Relaxed crystal structures

HfCl2F2 (P2/c), relaxed in rev-vdW-DF2:
{"group": "P2/c", "cell": {"a": 5.675, "b": 7.85, "c": 5.251, "beta": 98.79}, "sites": [["Hf", "2e", 0, 0.1442, 0.25], ["Cl", "4g", 0.2744, 0.3311, 0.4687], ["F", "4g", 0.1823, 0.0733, 0.9613]]}

Li2HfF6 (P-31m), relaxed in rev-vdW-DF2:
{"group": "P-31m", "cell": {"a": 4.987, "c": 4.647}, "sites": [["Hf", "1a", 0, 0, 0], ["Li", "2d", "1/3", "2/3", 0.5], ["F", "6k", 0.328, 0, 0.2551]]}

Cs2HfF6 (P-3m1), relaxed in rev-vdW-DF2:
{"group": "P-3m1", "cell": {"a": 6.38, "c": 4.988}, "sites": [["Hf", "1a", 0, 0, 0], ["Cs", "2d", "1/3", "2/3", 0.6983], ["F", "6i", 0.1522, 0.8478, 0.223]]}

HfClF3 (Cmcm), relaxed in rev-vdW-DF2:
{"group": "Cmcm", "cell": {"a": 4.124, "b": 12.787, "c": 6.614}, "sites": [["Hf", "4c", 0, 0.0533, 0.25], ["Cl", "4c", 0, 0.2366, 0.25], ["F", "4c", 0, 0.5372, 0.25], ["F", "8f", 0, 0.9169, 0.0626]]}

HfClF3 (P21/m), relaxed in rev-vdW-DF2:
{"group": "P2_1/m", "cell": {"a": 4.107, "b": 6.576, "c": 6.935, "beta": 113}, "sites": [["Hf", "2e", 0.0219, 0.25, 0.0971], ["Cl", "2e", 0.1092, 0.25, 0.4512], ["F", "2e", 0.4841, 0.25, 0.0409], ["F", "4f", 0.1918, 0.5522, 0.1661]]}

Hf2ClF7 (Pm), relaxed in rev-vdW-DF2:
{"group": "Pm", "cell": {"a": 4.1, "b": 6.554, "c": 6.609, "beta": 114.24}, "sites": [["Hf", "1a", 0.0212, 0, 0.1042], ["Hf", "1b", 0.9918, 0.5, 0.9084], ["Cl", "1a", 0.0705, 0, 0.4707], ["F", "1a", 0.4742, 0, 0.0317], ["F", "1b", 0.9262, 0.5, 0.6067], ["F", "1b", 0.5302, 0.5, 0.9678], ["F", "2c", 0.2118, 0.298, 0.186], ["F", "2c", 0.8076, 0.2008, 0.8281]]}

HfTiF8 (Cmmm), relaxed in rev-vdW-DF2:
{"group": "Cmmm", "cell": {"a": 5.65, "b": 7.997, "c": 5.71}, "sites": [["Hf", "2a", 0, 0, 0], ["Ti", "2c", 0.5, 0, 0.5], ["F", "4i", 0, 0.2429, 0], ["F", "4j", 0, 0.2762, 0.5], ["F", "8o", 0.2543, 0, 0.2604]]}

HfTiF8 (Amm2), relaxed in rev-vdW-DF2:
{"group": "Amm2", "cell": {"a": 5.849, "b": 7.827, "c": 5.572}, "sites": [["Hf", "2a", 0, 0, 0], ["Ti", "2b", 0.5, 0, 0.4977], ["F", "4c", 0.263, 0, 0.725], ["F", "4c", 0.264, 0, 0.2302], ["F", "4d", 0, 0.2385, 0.9064], ["F", "4e", 0.5, 0.227, 0.4598]]}

HfClF3 (P-1), relaxed in rev-vdW-DF2:
{"group": "P-1", "cell": {"a": 4.089, "b": 6.772, "c": 6.433, "alpha": 83.74, "beta": 89.45, "gamma": 76.2}, "sites": [["Hf", "2i", 0.0575, 0.3914, 0.2645], ["Cl", "2i", 0.2611, 0.0434, 0.2379], ["F", "2i", 0.0748, 0.3316, 0.5923], ["F", "2i", 0.1812, 0.6014, 0.0314], ["F", "2i", 0.4397, 0.6056, 0.6705]]}

HfZrF8 (C2), relaxed in rev-vdW-DF2:
{"group": "C2", "cell": {"a": 6.643, "b": 4.958, "c": 6.988, "beta": 93.19}, "sites": [["Hf", "2a", 0, 0, 0], ["Zr", "2b", 0, 0.8768, 0.5], ["F", "4c", 0.0582, 0.1542, 0.7207], ["F", "4c", 0.0584, 0.7227, 0.2182], ["F", "4c", 0.2132, 0.578, 0.5502], ["F", "4c", 0.2142, 0.296, 0.0505]]}

BeHfF6 (P1), relaxed in rev-vdW-DF2:
{"group": "P1", "cell": {"a": 4.078, "b": 5.118, "c": 5.34, "alpha": 68.79, "beta": 79.76, "gamma": 64.92}, "sites": [["Hf", "1a", 0, 0, 0], ["Be", "1a", 0.538, 0.6588, 0.5123], ["F", "1a", 0.9671, 0.3225, 0.1185], ["F", "1a", 0.5336, 0.0143, 0.8833], ["F", "1a", 0.3379, 0.6401, 0.2944], ["F", "1a", 0.6778, 0.9181, 0.3524], ["F", "1a", 0.2508, 0.7382, 0.742], ["F", "1a", 0.8654, 0.3583, 0.6376]]}

BeHfF6 (P1), relaxed in rev-vdW-DF2:
{"group": "P1", "cell": {"a": 4.274, "b": 4.129, "c": 5.593, "alpha": 83.98, "beta": 74.42, "gamma": 72.54}, "sites": [["Hf", "1a", 0, 0, 0], ["Be", "1a", 0.3355, 0.9427, 0.4865], ["F", "1a", 0.927, 0.4964, 0.0777], ["F", "1a", 0.5454, 0.0752, 0.9249], ["F", "1a", 0.2399, 0.7881, 0.2823], ["F", "1a", 0.643, 0.0682, 0.3529], ["F", "1a", 0.351, 0.6874, 0.7186], ["F", "1a", 0.0502, 0.2372, 0.6425]]}

BeHfF6 (R-3), relaxed in rev-vdW-DF2:
{"group": "R-3", "cell": {"a": 5.053, "c": 13.073}, "sites": [["Hf", "3a", 0, 0, 0], ["Be", "3b", 0, 0, 0.5], ["F", "18f", 0.2761, 0.358, 0.0888]]}
